Relaxed structures from a DFT study of 4H-SiC (P63mc) with Al on 2.08% of the Si sites (1.0×10²¹ cm⁻³); periodic array of neutral dopants, site beside 4 C (hexagonal), at the undoped r2SCAN lattice

They can include metastable forms, forms that only their symmetry keeps from distorting, and reference structures, such as a clean host or a free molecule. Many lattices were held, and may come from another functional.

A doped cell (1 Al, 48 C and 47 Si atoms), relaxed in r2SCAN on the undoped crystal's lattice:
96
Lattice="0 0 -10.0772 -9.2335 -5.3309 0 -9.2335 5.3309 0" pbc="T T T"
Si -9.223 -5.325 -10.069
Si -10.772 -2.67 -10.074
Si -7.691 -2.665 -10.076
Si -4.613 -2.663 -10.074
Si -15.387 0.003 -10.076
Si -12.31 -0.004 -10.076
Si -9.235 -0.004 -10.076
Si -6.158 0.003 -10.076
Si -3.088 0.006 -10.069
Si -10.772 2.653 -10.069
Si -7.698 2.668 -10.074
Si -4.621 2.666 -10.076
C -9.162 -5.29 -8.217
C -13.861 -2.655 -8.189
C -10.772 -2.67 -8.188
C -7.684 -2.655 -8.189
C -4.613 -2.663 -8.188
C -15.374 0.004 -8.189
C -12.315 -0.015 -8.189
C -9.229 -0.015 -8.189
C -6.17 0.004 -8.189
C -3.15 0.041 -8.217
C -10.772 2.583 -8.217
C -7.699 2.668 -8.188
Si -9.222 -3.56 -7.564
Si -6.15 -3.551 -7.558
Si -16.927 -0.875 -7.564
Si -13.85 -0.888 -7.557
Si -10.772 -0.895 -7.558
Si -7.695 -0.888 -7.557
Si -4.617 -0.875 -7.564
Al -1.539 -0.888 -7.554
Si -12.3 1.77 -7.564
Si -9.245 1.77 -7.564
Si -6.161 1.78 -7.558
Si -3.09 1.771 -7.564
C -9.232 -3.555 -5.663
C -6.155 -3.553 -5.663
C -16.928 -0.886 -5.663
C -13.85 -0.888 -5.663
C -10.772 -0.89 -5.663
C -7.695 -0.888 -5.663
C -4.617 -0.886 -5.663
C -12.309 1.776 -5.663
C -9.235 1.776 -5.663
C -6.157 1.778 -5.663
C -3.08 1.776 -5.663
C -1.539 -0.888 -5.576
Si -10.772 -2.669 -5.043
Si -7.696 -2.666 -5.041
Si -4.614 -2.664 -5.043
Si -15.39 0 -5.041
Si -12.311 0.001 -5.041
Si -9.234 0.001 -5.041
Si -6.154 0 -5.041
Si -3.069 -0.005 -5.029
Si -0.009 -0.005 -5.029
Si -10.772 2.676 -5.029
Si -7.698 2.667 -5.043
Si -4.616 2.665 -5.041
C -10.772 -2.667 -3.152
C -7.692 -2.664 -3.153
C -4.615 -2.665 -3.152
C -15.386 0.001 -3.153
C -12.312 -0.003 -3.153
C -9.233 -0.003 -3.153
C -6.159 0.001 -3.153
C -7.696 2.666 -3.152
C -4.619 2.667 -3.153
C -9.225 -5.326 -3.137
C -3.087 0.005 -3.137
C -10.772 2.655 -3.137
Si -7.689 -4.439 -2.518
Si -12.312 -1.779 -2.521
Si -9.233 -1.779 -2.521
Si -6.154 -1.775 -2.521
Si -3.076 -1.776 -2.514
Si -13.848 0.889 -2.521
Si -10.772 0.882 -2.518
Si -7.697 0.889 -2.521
Si -4.623 0.892 -2.518
Si -1.539 0.887 -2.514
Si -9.235 3.555 -2.514
Si -6.157 3.556 -2.521
C -7.683 -4.436 -0.634
C -15.391 -1.774 -0.626
C -12.313 -1.781 -0.626
C -9.232 -1.781 -0.626
C -6.153 -1.774 -0.626
C -3.077 -1.777 -0.621
C -13.846 0.889 -0.626
C -10.772 0.876 -0.634
C -7.698 0.889 -0.626
C -4.628 0.895 -0.634
C -1.539 0.888 -0.621
C -9.234 3.554 -0.621

A doped cell (1 Al, 48 C and 47 Si atoms), relaxed in r2SCAN on the undoped crystal's lattice:
96
Lattice="0 0 -10.0772 -9.2335 -5.3309 0 -9.2335 5.3309 0" pbc="T T T"
Si -12.311 0 -10.074
Si -6.156 0 -10.074
C -10.772 -2.666 -8.189
C -7.695 -2.666 -8.189
C -4.616 -2.665 -8.19
C -15.389 0 -8.189
C -12.311 0 -8.187
C -9.233 0 -8.19
C -6.156 0 -8.187
C -3.077 0 -8.189
C -10.772 2.666 -8.189
C -7.695 2.666 -8.189
C -4.617 2.666 -8.19
C 0 0 -8.106
Si -6.158 -3.555 -7.56
Si -13.852 -0.888 -7.56
Si -10.772 -0.891 -7.56
Si -7.695 -0.891 -7.56
Si -4.615 -0.888 -7.56
Si -12.31 1.778 -7.56
Si -9.233 1.779 -7.56
Si -6.157 1.778 -7.56
Si -3.076 1.776 -7.56
Si -9.233 -3.565 -7.55
Si -1.529 -0.883 -7.55
Si -7.704 4.448 -7.55
C -6.157 -3.555 -5.663
C -9.233 -3.545 -5.651
C -13.848 -0.89 -5.665
C -10.772 -0.886 -5.665
C -7.695 -0.886 -5.665
C -4.619 -0.89 -5.665
C -1.547 -0.893 -5.651
C -12.314 1.776 -5.665
C -9.233 1.779 -5.663
C -6.153 1.776 -5.665
C -3.076 1.776 -5.663
C -7.687 4.438 -5.651
Si -10.771 -2.662 -5.038
Si -7.696 -2.662 -5.038
Si -4.619 -2.667 -5.04
Si -15.386 -0.003 -5.038
Si -12.311 0 -5.041
Si -9.233 0.002 -5.04
Si -6.156 0 -5.041
Si -3.08 -0.003 -5.038
Si 0 0 -5.035
Si -10.776 2.665 -5.038
Si -7.691 2.665 -5.038
Si -4.615 2.664 -5.04
C -10.774 -2.66 -3.155
C -7.693 -2.66 -3.155
C -4.617 -2.666 -3.151
C -15.383 -0.001 -3.155
C -12.311 0 -3.154
C -9.233 0.001 -3.151
C -6.156 0 -3.154
C -3.084 -0.001 -3.155
C -10.777 2.661 -3.155
C -7.69 2.661 -3.155
C -4.616 2.665 -3.151
C 0 0 -3.142
Si -7.684 -4.436 -2.511
Si -12.312 -1.775 -2.516
Si -9.233 -1.778 -2.519
Si -6.155 -1.775 -2.516
Si -3.077 -1.776 -2.519
Si -13.849 0.888 -2.516
Si -10.773 0.887 -2.516
Si -7.693 0.887 -2.516
Si -4.618 0.888 -2.516
Si -1.55 0.895 -2.511
Si -9.233 3.541 -2.511
Si -6.157 3.555 -2.519
C -7.619 -4.399 -0.656
C -1.615 0.932 -0.656
C -9.233 3.466 -0.656
C -12.321 -1.765 -0.623
C -9.233 -1.781 -0.626
C -6.146 -1.765 -0.623
C -3.075 -1.775 -0.626
C -13.835 0.891 -0.623
C -10.778 0.874 -0.623
C -7.689 0.874 -0.623
C -4.631 0.891 -0.623
C -6.159 3.556 -0.626
Si -10.783 -2.671 -0.006
Si -7.684 -2.671 -0.006
Si -4.612 -2.663 -0.001
Si -15.388 0.011 -0.006
Si -9.233 -0.005 -0.001
Si -3.079 0.011 -0.006
Al 0 0 -0.008
Si -10.763 2.659 -0.006
Si -7.704 2.659 -0.006
Si -4.621 2.668 -0.001
